Relaxed surfaces of RbCrV2O7 (P2/c)

Miller indices refer to the conventional cell with roughly a = 8.7 Å, b = 5.0 Å, c = 7.0 Å, beta = 101.2°. A slab's termination, or an adsorbate's site, needn't be the most stable one. Unless it was free, the lattice is the bulk crystal's, which may come from another functional.

A (010) slab (6 Cr, 42 O, 6 Rb and 12 V atoms, net moment 18 μB), relaxed in r2SCAN+rVV10:
66
Lattice="6.8425 0 0 -1.5959 8.1078 0 0 0 30.4437" pbc="T T F"
Cr 2.525 3.85 8.277
Rb 5.168 0.016 8.643
O 5.56 5.915 8.637
O 3.176 2.322 8.792
O 0.936 4.108 8.991
O 3.208 5.05 9.454
O 0.527 1.341 9.648
O 5.372 3.223 9.707
O 1.26 6.947 9.807
V 5.075 5.429 10.093
V 0.24 2.748 10.352
V 1.513 5.489 10.408
V 3.816 2.659 10.514
O 4.672 6.787 10.9
O 4.084 1.187 11.065
O 2.065 3.146 11.108
O -0.173 4.96 11.109
O 4.306 3.967 11.835
O -0.276 2.391 11.945
O 2.196 5.719 11.942
Rb 1.639 0.024 12.23
Cr 2.609 4.027 12.805
Cr 6.034 4.053 12.799
Rb 3.547 8.021 13.327
O 3.042 2.351 13.668
O 5.557 5.715 13.655
O 0.894 4.05 13.832
O 5.435 3.127 14.432
O 3.196 4.942 14.45
O 0.579 1.195 14.624
O 1.211 6.873 14.604
V 0.3 2.645 15.241
V 3.721 2.645 15.203
V 1.491 5.427 15.234
V 4.912 5.427 15.21
O 4 1.195 15.819
O 4.633 6.873 15.84
O 2.013 3.127 16.012
O -0.225 4.942 15.994
O 4.315 4.05 16.612
O -0.379 2.351 16.775
O 2.136 5.715 16.789
Rb 0.126 8.021 17.116
Cr 6.03 4.027 17.639
Cr 2.613 4.053 17.645
Rb 5.06 0.024 18.214
O 3.145 2.391 18.499
O 5.618 5.719 18.501
O 0.885 3.967 18.609
O 5.486 3.146 19.336
O 3.248 4.96 19.335
O 0.663 1.187 19.379
O 1.25 6.787 19.544
V 0.394 2.659 19.929
V 4.934 5.489 20.036
V 3.661 2.748 20.091
V 1.654 5.429 20.351
O 4.681 6.947 20.637
O 1.951 3.223 20.736
O 3.948 1.341 20.796
O -0.213 5.05 20.99
O 4.357 4.108 21.453
O -0.246 2.322 21.652
Rb 1.746 0.016 21.801
O 2.139 5.915 21.807
Cr 5.947 3.85 22.167

A (010) slab (10 Cr, 70 O, 10 Rb and 20 V atoms, net moment 30 μB), relaxed in r2SCAN+rVV10 with the first 40 atoms held:
110
Lattice="6.8425 0 0 -1.5959 8.1078 0 0 0 40.1396" pbc="T T F"
O 4.014 1.214 15.823
O 4.654 6.894 15.823
O 2.031 3.144 15.997
O -0.205 4.964 15.997
O 4.334 4.054 16.614
O -0.334 2.38 16.791
O 2.159 5.728 16.791
Rb 1.711 0 17.125
Cr -0.798 4.054 17.646
Cr 2.623 4.054 17.646
Rb 5.132 0 18.167
O 3.087 2.38 18.5
O 5.581 5.728 18.5
O 0.913 4.054 18.677
O 5.452 3.144 19.294
O 3.216 4.964 19.294
O 0.593 1.214 19.469
O 1.233 6.894 19.469
V 0.316 2.665 20.088
V 3.737 2.665 20.052
V 1.51 5.443 20.088
V 4.931 5.443 20.052
O 4.014 1.214 20.67
O 4.654 6.894 20.67
O 2.031 3.144 20.845
O -0.205 4.964 20.845
O 4.334 4.054 21.462
O -0.334 2.38 21.639
O 2.159 5.728 21.639
Rb 1.711 0 21.973
Cr -0.798 4.054 22.494
Cr 2.623 4.054 22.494
Rb 5.132 0 23.015
O 3.087 2.38 23.348
O 5.581 5.728 23.348
O 0.913 4.054 23.525
O 5.452 3.144 24.142
O 3.216 4.964 24.142
O 0.593 1.214 24.317
O 1.233 6.894 24.317
Cr 2.542 3.865 8.279
Rb 5.189 0.025 8.644
O 5.576 5.927 8.641
O 3.192 2.336 8.79
O 0.952 4.123 8.991
O 3.225 5.067 9.453
O 0.548 1.353 9.651
O 5.393 3.233 9.708
O 1.275 6.961 9.805
V 5.091 5.444 10.098
V 0.264 2.76 10.355
V 1.529 5.505 10.408
V 3.838 2.671 10.511
O 4.689 6.802 10.903
O 4.105 1.199 11.062
O 2.084 3.163 11.107
O -0.156 4.974 11.11
O 4.324 3.983 11.832
O -0.256 2.405 11.947
O 2.212 5.737 11.942
Rb 1.658 0.04 12.236
Cr 2.627 4.045 12.803
Cr -0.789 4.068 12.798
Rb 3.563 8.037 13.325
O 3.063 2.368 13.663
O 5.578 5.729 13.653
O 0.911 4.071 13.831
O 5.453 3.147 14.436
O 3.215 4.96 14.449
O 0.59 1.215 14.625
O 1.23 6.894 14.612
V 0.316 2.667 15.24
V 3.737 2.662 15.201
V 1.51 5.447 15.238
V 4.933 5.442 15.207
V 0.316 2.662 24.939
V 3.737 2.667 24.899
V 1.511 5.442 24.933
V 4.931 5.447 24.902
O 4.011 1.215 25.514
O 4.651 6.894 25.528
O 2.031 3.147 25.703
O -0.206 4.96 25.69
O 4.332 4.071 26.308
O -0.358 2.368 26.476
O 2.156 5.729 26.487
Rb 0.142 8.037 26.814
Cr -0.794 4.045 27.336
Cr 2.632 4.068 27.342
Rb 5.079 0.04 27.903
O 3.165 2.405 28.193
O 5.634 5.737 28.197
O 0.903 3.983 28.307
O 5.506 3.163 29.033
O 3.265 4.974 29.029
O 0.684 1.199 29.077
O 1.267 6.802 29.236
V 0.417 2.671 29.629
V 4.95 5.505 29.732
V 3.685 2.76 29.785
V 1.67 5.444 30.042
O 4.696 6.961 30.334
O 1.972 3.233 30.431
O 3.969 1.353 30.489
O -0.197 5.067 30.686
O 4.373 4.123 31.148
O -0.229 2.336 31.349
Rb 1.768 0.025 31.495
O 2.154 5.927 31.499
Cr 5.963 3.865 31.861
